Relaxed point defects in Ba3TiO5 (P4/ncc)

Each is one defect in a periodic cell, named by the atoms that it adds and removes. Nearby atoms may have rearranged, and its site needn't be the most stable one. Unless it was free, the lattice is the bulk crystal's, which may come from another functional.

One interstitial O atom (Ba24O41Ti8), relaxed in r2SCAN with the lattice free:
73
Lattice="-7.3524 -7.3524 -0.0001 -7.3524 7.3524 -0.0002 0.0001 22.0576 -11.9408" pbc="T T T"
Ba -9.195 20.239 -11.796
Ba -1.842 20.239 -11.844
O -10.291 17.515 -10.888
O -6.471 19.142 -10.89
O -11.918 21.336 -10.887
O -8.097 22.963 -10.889
O -8.132 15.624 -10.8
O -2.901 17.504 -10.799
O -13.81 19.178 -10.801
O -4.578 21.299 -10.798
O -9.194 12.887 -9.152
O -9.194 20.24 -9.203
Ba -7.835 10.515 -8.991
Ba -6.822 14.247 -8.991
Ba -3.176 15.234 -8.967
Ba -10.554 15.26 -8.991
Ba -7.859 17.893 -8.967
Ba -11.541 18.905 -8.967
Ba -4.214 18.88 -8.991
Ba -6.847 21.574 -8.968
O -12.87 16.563 -8.658
O -5.518 16.564 -8.658
O -8.343 8.037 -7.102
O -10.037 10.337 -7.134
O -6.645 12.045 -7.134
O -11.744 13.729 -7.134
O -4.343 13.738 -7.102
O -8.353 15.436 -7.135
O -10.044 17.738 -7.102
O -6.693 19.389 -7.102
Ba -9.194 12.887 -6.337
Ti -9.184 9.203 -5.993
Ba -5.518 9.212 -5.989
Ti -1.853 9.219 -5.992
Ti -12.878 12.877 -5.993
Ti -5.511 12.898 -5.993
Ba -1.842 12.887 -6.017
Ba -5.518 16.564 -5.989
O -8.048 2.692 -4.862
O -6.352 6.681 -4.863
O -10.34 8.377 -4.863
O -3.047 8.403 -4.899
O -7.992 10.021 -4.898
O -12.061 11.684 -4.899
O -4.684 11.742 -4.863
O -6.327 14.091 -4.898
O -1.843 5.539 -3.846
O -9.194 5.534 -3.355
Ba -7.804 0.516 -3.01
Ba -10.506 3.209 -3.013
Ba -3.23 3.203 -3.011
Ba -6.869 4.223 -3.013
Ba -11.52 6.846 -3.013
Ba -4.175 6.925 -3.011
Ba -7.883 7.86 -3.013
Ba -6.862 11.499 -3.011
O -5.517 1.859 -2.725
O -5.519 9.212 -2.725
O -1.842 5.537 -2.387
O -6.482 -0.83 -1.161
O -10.182 0.893 -1.161
O -0.858 2.825 -1.162
O -4.55 4.549 -1.16
O -2.775 0.704 -1.102
O -8.26 3.009 -1.104
O -11.718 4.601 -1.103
O -6.669 6.468 -1.104
Ba -12.871 1.858 -0.121
Ba -5.518 1.858 -0.121
Ti -5.486 -1.817 -0.022
Ti -1.841 1.826 -0.022
Ti -9.195 1.89 -0.022
Ti -5.549 5.533 -0.022
